Relaxed structures: amorphous Ge18As5Te40S37

A learned potential made each cell by melting and quenching, and DFT then relaxed it at 0 K.

A cell of the glass, with its volume free (As4Ge18S37Te40), relaxed in r2SCAN+rVV10:
99
Lattice="14.5865 0 0 0 14.5865 0 0 0 14.5865" pbc="T T T"
Ge 13.709 7.685 0.273
S 10.041 14.236 0.273
Te 9.619 2.725 0.407
Te 5.384 7.042 0.416
Ge 3.729 12.452 0.363
Ge 0.018 13.446 0.36
S 8.897 5.082 0.62
Te 0.619 9.734 0.819
S 13.702 0.835 1.067
As 1.292 5.139 1.225
S 12.974 12.155 1.216
S 8.529 8.797 1.357
S 1.88 12.968 1.546
Ge 11.958 14.113 1.49
Ge 5.646 0.508 1.6
Te 4.586 4.133 1.734
Ge 4.35 9.028 1.74
S 13.848 6.063 1.756
S 5.344 12.9 1.829
Ge 10.675 8.52 1.925
Ge 9.085 14.041 2.341
Te 3.527 1.667 2.552
Ge 9.209 5.477 2.815
S 8.374 11.987 2.776
S 7.507 0.952 2.854
Te 2.071 8.936 3.025
S 11.582 10.17 3.123
S 10.98 6.772 3.254
Ge 7.579 8.54 3.373
S 5.66 9.671 3.468
S 10.97 14.489 3.482
S 7.338 6.352 3.765
Te 3.898 5.51 4.029
Te 9.816 3.362 4.136
Te 1.107 3.841 4.11
Ge 9.838 11.048 4.225
Te 0.122 13.554 4.443
Te 13.127 2.856 4.625
S 8.676 9.357 5.144
Te 0.3 6.879 5.224
S 5.164 4.071 5.52
Te 14.091 9.586 5.648
Te 2.398 12.606 5.567
Te 5.437 0.392 5.744
Te 10.934 12.437 6.107
Te 13.712 0.795 6.362
Te 7.08 12.867 6.361
Te 8.605 3.912 6.623
Te 11.478 6.815 6.938
Te 5.072 11.259 7.256
Te 8.93 1.291 7.375
Te 1.642 1.62 7.381
Te 5.97 7.548 7.441
Te 1.278 10.757 7.384
Ge 5.002 5.106 7.514
Te 13.984 5.743 7.592
As 2.711 7.589 7.802
S 2.905 5.291 8.222
Te 10.64 10.506 8.162
Te 4.814 0.787 8.418
S 6.31 3.633 8.602
S 12.262 2.816 8.91
Te 9.904 6.101 9.005
S 4.417 8.212 9.159
Te 4.007 12.811 9.326
Ge 10.581 1.433 9.402
Te 0.719 7.889 9.522
S 11.609 14.014 9.479
Te 0.892 0.386 9.73
Ge 10.072 12.418 9.826
S 7.949 13.179 9.953
Ge 13.785 2.272 10.473
S 0.242 4.249 10.712
Te 10.691 8.245 10.681
As 6.153 3.019 10.895
S 7.071 9.812 10.993
S 4.184 2.146 11.231
Te 2.197 9.787 11.22
S 9.524 2.119 11.276
Ge 7.967 11.761 11.702
Te 5.718 5.414 11.906
S 10.199 11.602 11.926
Te 14.279 10.513 12.092
Te 8.431 8.262 12.221
Te 14.295 13.219 12.363
S 12.924 1.619 12.453
Te 3.284 4.319 12.643
S 11.684 4.993 12.564
As 5.817 14.215 12.605
Ge 13.914 4.861 12.663
Ge 11.063 2.851 12.755
S 14.42 7.044 12.793
S 3.652 13.626 13.075
S 7.025 12.511 13.562
Te 2.79 6.902 13.84
S 6.266 1.216 14.137
S 0.479 3.692 14.233
S 11.588 8.329 14.482
S 4.184 10.323 14.463

A cell of the glass, with its volume free (As6Ge18S37Te40), relaxed in r2SCAN+rVV10:
101
Lattice="14.6327 0 0 0 14.6327 0 0 0 14.6327" pbc="T T T"
As 2.489 13.218 0.134
Te 13.207 11.12 0.266
S 6.327 13.866 0.536
S 2.488 4.817 0.801
S 0.56 8.081 0.792
S 4.456 2.094 0.86
S 4.05 8.124 0.915
S 7.416 8.558 1.105
S 6.419 5 1.216
Te 9.947 12.985 1.237
Te 13.493 0.59 1.279
S 3.654 11.617 1.28
Ge 2.294 6.885 1.569
Ge 5.864 7.165 1.746
Te 11.148 3.289 1.906
Te 9.502 7.373 1.971
Ge 5.333 12.754 2.172
Te 1.229 14.174 2.267
Te 12.264 5.938 2.356
Te 11.098 10.923 2.647
Ge 5.426 1.371 2.72
S 7.662 1.398 2.794
S 7.147 11.596 2.797
Ge 0.279 8.487 2.997
Ge 6.391 4.799 3.447
S 1.103 10.525 3.375
S 1.76 6.909 3.722
S 12.868 8.302 3.716
S 4.551 14.221 3.72
S 5.535 6.756 3.937
S 4.725 3.232 3.959
Te 12.379 4 4.324
S 8.22 4.457 4.65
S 4.376 10.636 4.581
Te 12.219 12.522 4.683
Ge 8.134 2.231 4.828
Ge 6.579 10.919 4.825
S 10.034 1.208 5.35
S 7.828 9.109 5.252
As 0.275 10.812 5.459
Te 1.567 13.098 5.774
S 7.167 12.573 6.186
Ge 5.001 2.84 6.283
Te 14.266 6.437 6.386
Te 1.502 3.066 6.457
S 6.835 1.628 6.557
S 3.318 1.485 6.72
Ge 3.786 10.094 6.668
S 4.682 4.944 6.838
S 1.695 9.484 6.821
Te 10.986 11.333 6.868
S 4.753 8.116 7.01
Te 14.15 14.349 7.042
Te 11.62 6.97 7.107
Ge 6.942 8.469 7.224
S 12.62 2.885 7.334
Ge 10.566 1.943 7.434
S 7.781 6.52 7.852
Ge 6.481 11.756 8.146
S 9.448 3.743 8.161
Ge 11.516 4.637 8.212
S 4.254 11.612 8.229
Te 13.095 10.525 8.377
Te 1.357 6.515 8.514
Ge 5.847 5.566 8.725
S 7.539 9.92 8.824
Te 10.471 14.59 9.098
Te 1.389 3.827 9.167
Te 14.197 12.918 9.405
S 7.071 13.451 9.44
S 6.313 3.602 9.744
S 12.45 4.778 10.226
Te 10.711 8.145 10.168
Te 4.496 7.265 10.336
Te 2.232 0.582 10.883
Te 12.403 0.579 10.946
As 10.663 5.7 11.233
Te 0.431 9.37 11.309
Ge 7.925 12.557 11.348
As 8.535 1.716 11.487
Te 10.425 11.786 11.551
Te 4.912 0.345 11.799
Ge 6.01 4.2 11.898
Te 4.002 11.884 11.967
Te 0.738 5.298 12.096
Te 6.485 6.72 12.22
Te 14.566 11.828 12.442
S 3.904 3.62 12.519
Te 2.938 9.239 12.455
Te 9.761 9.341 12.566
Te 6.511 10.755 12.598
S 7.963 14.426 12.632
Te 10.816 2.269 12.667
S 7.476 2.985 13.088
Te 0.661 0.931 13.165
As 3.124 5.533 13.369
Te 11.947 6.249 13.49
Te 13.941 3.563 13.667
Ge 4.424 0.128 14.373
As 12.07 13.398 14.383
Te 9.38 5.616 14.464

A cell of the glass, with its volume free (As4Ge18S37Te40), relaxed in r2SCAN+rVV10:
99
Lattice="14.7072 0 0 0 14.7072 0 0 0 14.7072" pbc="T T T"
S 6.26 5.572 0.033
Ge 13.131 1.622 0.217
Ge 3.067 8.36 0.447
S 1.933 12.497 0.418
S 10.309 7.635 0.591
S 12.819 10.598 0.618
S 6.921 9.249 0.724
S 0.506 1.103 0.947
Te 9.794 3.484 0.986
Te 12.47 4.057 0.961
Te 11.392 14.584 1.139
Te 7.272 14.374 1.346
Ge 6.246 7.264 1.509
S 1.191 9.032 1.457
Te 3.52 3.461 1.651
Te 1.104 4.605 2.283
S 4.19 7.762 2.271
Te 12.909 13.226 2.976
Te 7.209 3.858 3.289
Te 7.832 6.614 3.406
Te 3.685 0.384 3.612
Te 6.43 0.757 3.761
Te 10.404 1.636 3.927
Te 14.641 2.457 3.894
Te 8.91 12.283 3.862
Te 6.374 11.209 4.331
Te 13.721 8.069 4.411
Te 11.079 8.845 4.405
Te 0.436 10.43 4.445
Te 12.648 0.327 5.11
Te 13.051 4.339 5.068
Te 2.013 6.261 5.141
Te 5.256 4.402 5.236
Te 3.697 13.004 5.491
S 4.374 8.487 5.889
Te 9.838 4.936 6.243
Te 9.276 13.36 6.378
Te 9.556 2.168 6.526
S 7.223 10.448 6.473
Te 1.121 13.75 6.619
Ge 0.222 5.137 6.665
Te 11.725 12.04 6.844
Te 5.026 2.307 6.961
Te 10.845 9.445 7.078
Te 0.278 11.216 7.131
As 2.685 7.732 7.235
Ge 5.413 9.64 7.448
Te 7.549 5.639 7.568
S 1.329 3.447 7.651
S 14.138 6.804 7.941
S 3.951 11.104 8.322
S 3.77 6.06 8.392
Te 6.456 13.721 8.532
S 6.387 8.517 9.094
Te 13.079 0.092 9.203
Te 6.584 3.044 9.199
S 13 3.885 9.601
Ge 0.507 3.554 9.71
Te 9.509 5.77 9.651
Te 10.453 0.503 9.798
Ge 4.618 7.412 9.93
As 13.61 6.051 10.043
S 9.257 11.284 10.037
Te 5.115 0.799 10.129
Ge 4.083 10.698 10.516
Ge 7.294 12.316 10.52
S 1.37 1.79 10.754
S 3.047 8.727 10.77
S 0.927 5.412 10.866
Ge 10.015 13.058 11.166
Ge 14.147 0.867 11.44
S 2.725 12.235 11.411
S 5.782 6.447 11.543
S 6.007 10.863 11.633
S 11.895 9.154 12.123
S 8.09 13.685 12.136
As 8.806 5.989 12.192
S 8.607 8.261 12.152
S 11.104 5.612 12.383
S 11.846 12.715 12.381
S 4.114 3.681 12.525
S 0.524 9.985 12.646
S 0.061 13.756 12.569
S 12.961 2.229 12.747
Te 9.042 2.311 13.235
Ge 4.571 5.721 13.268
Ge 2.281 11.178 13.345
Ge 11.678 7.409 13.531
Ge 11.482 10.83 13.518
S 3.305 0.779 13.591
S 2.605 6.614 13.817
As 2.506 2.894 13.959
S 4.068 10.014 14.052
Ge 1.427 14.436 14.16
Te 6.593 1.7 14.272
S 13.725 7.058 14.339
Ge 8.778 8.891 14.269
S 9.405 11.043 14.264
Ge 14.378 9.19 14.533

A cell of the glass, with its volume free (As6Ge18S37Te40), relaxed in r2SCAN+rVV10:
101
Lattice="14.6344 0 0 0 14.6344 0 0 0 14.6344" pbc="T T T"
S 9.615 1.175 0.272
S 7.056 3.636 0.308
Te 13.066 8.465 0.32
Te 6.639 8.627 0.611
S 3.966 2.164 0.888
S 10.146 6.594 0.922
S 0.484 3.727 1.007
S 4.196 5.815 1.149
Te 13.053 12.841 1.229
S 8.201 12.203 1.371
Ge 6.572 13.687 1.538
Ge 8.192 2.211 1.645
Ge 5.254 3.885 1.579
Ge 2.116 2.54 2.005
Te 2.373 9.387 2.43
S 1.317 0.528 2.496
S 4.738 12.752 2.463
Te 12.008 0.262 2.65
S 7.078 0.731 2.898
Ge 9.45 7.201 2.986
S 9.35 3.375 3.143
Ge 0.307 4.452 3.135
S 7.34 6.519 3.148
S 9.524 9.443 3.231
Te 13.094 10.874 3.198
S 14.475 6.604 3.48
Ge 14.17 1.105 3.842
S 5.613 3.665 3.786
S 2.346 3.829 3.825
Te 1.079 11.389 3.822
S 5.756 9.418 4.009
Ge 7.671 4.54 4.135
S 13.436 3.245 4.228
Te 1.982 7.389 4.27
Ge 5.486 11.634 4.284
S 10.729 6.068 4.408
Ge 7.844 9.816 4.704
S 7.582 12.053 4.993
S 4.872 0.315 5.622
As 12.016 7.619 5.578
S 3.824 11.853 5.79
Te 0.79 0.157 5.906
S 8.321 1.095 6.028
Te 11.695 0.457 6.319
S 7.976 4.71 6.295
S 8.16 8.598 6.524
Te 11.218 11.359 6.745
Ge 6.304 1.539 6.817
Te 13.938 9.92 6.949
Te 5.606 4.037 7
Te 0.44 5.008 7.024
Ge 10.352 8.828 7.049
As 4.911 13.316 7.217
Te 12.51 5.853 7.492
Te 2.083 9.063 7.459
Ge 9.644 0.883 7.828
Te 13.811 1.315 7.867
S 3.301 2.961 7.953
S 3.069 13.945 8.517
Te 2.216 6.458 8.565
S 6.189 0.811 8.928
S 9.678 2.873 8.884
S 9.169 13.808 9.132
Ge 3.988 1.31 9.189
Te 6.338 7.027 9.278
Te 11.324 12.354 9.339
Te 10.468 8.092 9.544
Te 5.147 10.605 9.56
Te 2.123 10.508 9.848
Te 13.591 10.332 9.862
Te 8.63 10.052 10.207
Te 6.625 4.535 10.297
Ge 9.737 2.277 11.026
Te 14.368 3.005 10.961
Te 0.033 0.212 11.123
Te 14.593 6.786 11.222
As 5.76 12.481 11.339
Te 4.089 4.514 11.449
As 7.003 8.352 11.455
S 11.304 0.815 11.595
Te 3.179 13.204 11.615
Te 3.756 1.718 11.758
S 7.698 1.79 11.774
S 10.639 4.016 12.111
S 8.569 6.868 12.311
Te 13.664 11.966 12.281
S 9.017 13.159 12.522
As 12.318 2.573 12.665
Te 12.457 6.608 12.937
Te 3.564 8.125 13.044
S 5.986 11.143 13.157
Te 1.706 6.069 13.27
Ge 8.149 0.354 13.421
Ge 8.136 11.565 13.841
Te 0.548 0.372 13.871
Te 10.321 10.13 13.947
As 5.465 6.577 14.036
Te 0.329 10.176 13.969
Ge 8.927 7.979 14.247
S 6.078 14.6 14.178
Te 2.603 13.135 14.338

A cell of the glass, with its volume free (As4Ge18S37Te40), relaxed in r2SCAN+rVV10:
99
Lattice="14.5479 0 0 0 14.5479 0 0 0 14.5479" pbc="T T T"
As 7.724 2.362 0.06
S 0.74 6.616 0.239
S 12.284 14.104 0.44
Te 11.706 7.289 0.774
S 9.279 11.335 1.03
Ge 7.723 9.722 1.196
S 1.244 0.567 1.316
Te 12.249 4.676 1.668
S 0.077 9.658 1.725
S 2.073 4.016 1.869
S 5.736 10.536 1.881
Ge 0.704 11.788 1.924
Ge 0.229 5.341 2.039
Ge 13.681 0.307 2.096
S 7.896 2.828 2.316
S 6.731 13.756 2.32
S 8.437 8.201 2.667
Ge 8.558 12.53 2.755
S 2.641 12.125 3.001
S 13.603 12.798 3.063
Ge 2.319 14.36 3.123
S 9.906 14.261 3.238
Ge 7.951 0.829 3.255
S 4.187 1.036 3.256
Te 2.617 7.892 3.384
Te 12.965 2.196 3.643
S 11.498 10.11 3.598
S 5.235 4.623 3.984
Ge 9.448 9.487 4.203
Te 9.316 5.516 4.324
Te 0.339 6.701 4.253
S 8.109 11.259 4.53
Ge 4.143 6.414 4.846
S 1.265 0.121 5.042
As 1.855 2.299 5.317
Ge 6.863 5.498 5.253
Ge 4.821 0.66 5.397
S 6.027 7.576 5.358
Te 7.247 1.516 5.701
Te 5.123 12.592 5.691
Te 12.57 10.698 5.869
Te 12.603 13.617 5.89
Te 10.33 3.514 5.955
Te 9.709 8.114 6.402
S 3.525 1.819 6.826
Te 3.737 9.684 6.815
Te 14.388 2.777 6.999
Te 3.14 5.494 7.051
Te 10.276 10.676 7.405
Te 2.187 11.997 7.38
Te 10.585 14.226 7.549
Te 6.461 4.522 7.743
Te 1.811 7.964 7.864
Te 6.645 12.548 8.041
Te 9.236 4.254 8.391
Te 12.882 5.642 8.482
Te 6.301 9.726 8.635
Te 0.109 10.622 8.626
Te 0.191 13.941 8.876
Te 0.94 2.069 9.4
Te 10.756 7.181 9.586
Te 5.797 6.715 9.759
Te 5.471 1.257 9.891
S 12.123 9.139 10.068
Te 11.642 13.697 10.092
Te 0.197 6.078 10.439
Te 8.756 9.871 10.422
Te 3.882 3.324 10.732
S 2.895 12.034 10.985
Te 12.048 3.506 11.142
Te 9.071 13.505 11.139
Te 4.635 9.157 11.319
As 0.849 12.969 11.307
Te 8.742 1.669 11.455
Te 7.489 5.495 11.8
S 5.588 0.07 11.965
S 1.803 0.337 12.172
Ge 12.606 8.804 12.209
Ge 7.032 9.668 12.293
Ge 3.633 13.626 12.368
S 0.287 8.962 12.511
As 13.738 4.897 12.649
Ge 5.3 4.305 12.687
S 11.444 7.021 12.9
S 0.947 3.455 13.008
S 6.675 11.699 13.109
S 12.653 0.463 13.215
Te 10.914 2.275 13.335
S 3.864 5.882 13.462
S 12.067 10.537 13.541
S 3.783 9.396 13.71
S 8.773 4.249 13.975
S 7.693 8.352 13.983
Ge 14.207 10.326 14.153
Ge 2.072 4.877 14.344
S 0.688 12.277 14.288
Ge 4.952 11.147 14.404
S 5.537 3.001 14.478
S 3.95 13.142 14.544

A cell of the glass, with its volume free (As6Ge18S37Te40), relaxed in r2SCAN+rVV10:
101
Lattice="14.587 0 0 0 14.587 0 0 0 14.587" pbc="T T T"
S 0.646 6.038 0.183
Ge 1.105 8.245 0.204
S 13.106 3.284 0.41
S 2.35 0.983 0.62
Te 3.48 8.984 0.823
Te 4.987 4.859 1.002
S 1.399 11.995 1.06
Ge 11.248 4.24 1.305
Ge 7.793 9.906 1.282
S 11.132 0.458 1.495
S 8.927 8.089 1.562
Ge 13 13.798 1.606
S 11.787 6.349 1.841
S 8.797 11.858 1.793
Te 7.083 1.71 1.942
S 14.433 8.821 2.03
S 12.489 11.694 2.074
Ge 1.792 13.966 2.083
Ge 0.01 10.984 2.525
Te 7.151 5.712 2.624
S 5.992 9.786 2.687
S 1.348 3.207 3.039
S 14.462 0.028 3.075
As 14.461 4.896 3.346
Te 10.828 3.127 3.586
S 1.601 6.364 3.709
Te 7.49 12.476 3.826
As 2.964 4.555 3.903
Te 3.699 13.787 3.855
Te 8.489 0.414 3.982
As 6.572 8.344 4.416
Te 3.302 11.12 4.361
Te 6.203 3.832 4.52
Te 9.951 5.558 4.712
Te 10.183 10.018 4.673
S 4.405 7.638 4.831
Te 12.601 8.718 5.098
Te 0.639 11.208 5.083
S 13.758 4.634 5.528
Te 12.421 13.182 5.908
S 0.567 1.248 6.061
S 2.85 4.03 6.143
Te 8.134 4.455 6.428
Ge 0.747 3.419 6.508
Te 6.786 9.987 6.554
Te 5.203 1.293 6.716
Te 9.739 13.27 6.763
Te 1.43 7.472 6.932
As 4.018 8.153 7.028
Te 9.28 8.77 6.978
Ge 13.243 0.758 7.124
Te 11.271 2.498 7.16
Te 5.996 13.34 7.283
Te 12.226 7.788 7.592
S 4.98 6.283 7.946
Te 3.697 12.044 8.231
S 0.194 3.838 8.629
Te 9.934 0.644 8.679
Te 6.039 2.656 9.022
Te 0.108 11.176 8.96
S 8.229 7.028 9.214
S 13.769 0.235 9.261
Te 11.991 10.75 9.303
S 2.647 1.196 9.414
As 3.507 3.298 9.356
Te 1.069 8.584 9.41
Ge 0.576 1.92 9.737
Ge 4.694 6.616 10.142
S 8.421 10.45 10.437
S 5.296 8.713 10.717
S 9.518 4.169 10.756
S 11.644 7.202 10.811
Ge 7.502 8.474 10.795
Ge 9.624 6.409 10.886
Te 3.767 11.699 10.939
Te 2.376 6.196 11.205
Te 11.493 12.739 11.164
Te 13.172 4.952 11.451
Te 5.964 4.838 11.57
As 3.492 3.85 11.808
S 7.422 13.288 11.752
Te 1.751 13.181 12.065
Te 0.34 2.737 12.19
S 11.191 1.543 12.354
Ge 10.915 3.755 12.451
S 8.407 7.381 12.526
Ge 8.299 11.371 12.532
S 4.936 1.103 12.618
S 0.039 8.727 12.851
Ge 13.53 6.818 13.475
Te 10.707 11.49 13.469
Ge 6.416 14.233 13.501
Ge 3.434 14.374 13.644
S 6.853 10.205 13.803
Te 4.934 7.097 14.04
S 13.689 14.236 14.096
Ge 12.24 1.323 14.312
S 9.692 4.211 14.284
Te 11.188 7.621 14.483
S 8.065 0.631 14.571
S 4.914 12.963 14.581
